Relaxed structures: PdTl2Cl6

In PdTl2Cl6, a fraction x of the Cl atoms was replaced by Br. Every composition used one cell of 9 atoms with 6 of these sites, and the atoms and the lattice relaxed.

PdTl2Cl6 (Fm-3m), relaxed in HSE06 (VASP):
{"group": "Fm-3m", "cell": {"a": 9.972}, "sites": [["Cl", "24e", 0, 0, 0.2317], ["Pd", "4a", 0, 0, 0], ["Tl", "8c", 0.25, 0.25, 0.25]]}

PdTl2Cl6 (Fm-3m), relaxed in PBEsol (GPAW):
{"group": "Fm-3m", "cell": {"a": 9.63}, "sites": [["Cl", "24e", 0, 0, 0.24], ["Pd", "4a", 0, 0, 0], ["Tl", "8c", 0.25, 0.25, 0.25]]}

PdTl2Cl6 (Fm-3m), relaxed in r2SCAN (VASP):
{"group": "Fm-3m", "cell": {"a": 9.795}, "sites": [["Cl", "24e", 0, 0, 0.2375], ["Pd", "4a", 0, 0, 0], ["Tl", "8c", 0.25, 0.25, 0.25]]}

PdTl2Cl6 (Fm-3m), relaxed in LDA (Quantum ESPRESSO):
{"group": "Fm-3m", "cell": {"a": 9.403}, "sites": [["Cl", "24e", 0, 0, 0.2441], ["Pd", "4a", 0, 0, 0], ["Tl", "8c", 0.25, 0.25, 0.25]]}

PdTl2BrCl5 (I4mm), relaxed in PBEsol (GPAW):
{"group": "I4mm", "cell": {"a": 6.867, "c": 9.72}, "sites": [["Br", "2a", 0, 0, 0.7506], ["Cl", "2a", 0, 0, 0.2417], ["Cl", "8c", 0.2381, 0.2381, 0.0012], ["Pd", "2a", 0, 0, 0.0022], ["Tl", "4b", 0, 0.5, 0.2504]]}

PdTl2BrCl5 (I4mm), relaxed in r2SCAN (VASP):
{"group": "I4mm", "cell": {"a": 6.995, "c": 9.882}, "sites": [["Br", "2a", 0, 0, 0.2468], ["Cl", "2a", 0, 0, 0.7607], ["Cl", "8c", 0.2353, 0.2353, 0.9988], ["Pd", "2a", 0, 0, 0.9979], ["Tl", "4b", 0, 0.5, 0.2497]]}

PdTl2Br4Cl2 (I4/mmm), relaxed in r2SCAN (VASP):
{"group": "I4/mmm", "cell": {"a": 7.218, "c": 10.006}, "sites": [["Br", "8h", 0.243, 0.243, 0], ["Cl", "4e", 0, 0, 0.2327], ["Pd", "2a", 0, 0, 0], ["Tl", "4d", 0, 0.5, 0.25]]}

PdTl2Br4Cl2 (I4/mmm), relaxed in LDA (Quantum ESPRESSO):
{"group": "I4/mmm", "cell": {"a": 6.944, "c": 9.531}, "sites": [["Br", "8h", 0.2488, 0.2488, 0], ["Cl", "4e", 0, 0, 0.241], ["Pd", "2a", 0, 0, 0], ["Tl", "4d", 0, 0.5, 0.25]]}

PdTl2Br5Cl (I4mm), relaxed in PBEsol (GPAW):
{"group": "I4mm", "cell": {"a": 7.118, "c": 9.941}, "sites": [["Br", "2a", 0, 0, 0.7563], ["Br", "8c", 0.2447, 0.2447, 0.0014], ["Cl", "2a", 0, 0, 0.237], ["Pd", "2a", 0, 0, 0.0026], ["Tl", "4b", 0, 0.5, 0.2492]]}

PdTl2Br5Cl (I4mm), relaxed in r2SCAN (VASP):
{"group": "I4mm", "cell": {"a": 7.253, "c": 10.156}, "sites": [["Br", "2a", 0, 0, 0.7598], ["Br", "8c", 0.2418, 0.2418, 0.0014], ["Cl", "2a", 0, 0, 0.2334], ["Pd", "2a", 0, 0, 0.0024], ["Tl", "4b", 0, 0.5, 0.2495]]}

PdTl2Br6 (Fm-3m), unstable to distortion according to a learned potential, relaxed in HSE06 (VASP):
{"group": "Fm-3m", "cell": {"a": 10.433}, "sites": [["Br", "24e", 0, 0, 0.2362], ["Pd", "4a", 0, 0, 0], ["Tl", "8c", 0.25, 0.25, 0.25]]}

PdTl2Br6 (Fm-3m), unstable to distortion according to a learned potential, relaxed in PBEsol (GPAW):
{"group": "Fm-3m", "cell": {"a": 10.097}, "sites": [["Br", "24e", 0, 0, 0.244], ["Pd", "4a", 0, 0, 0], ["Tl", "8c", 0.25, 0.25, 0.25]]}

PdTl2Br6 (Fm-3m), unstable to distortion according to a learned potential, relaxed in LDA (Quantum ESPRESSO):
{"group": "Fm-3m", "cell": {"a": 9.877}, "sites": [["Br", "24e", 0, 0, 0.2473], ["Pd", "4a", 0, 0, 0], ["Tl", "8c", 0.25, 0.25, 0.25]]}
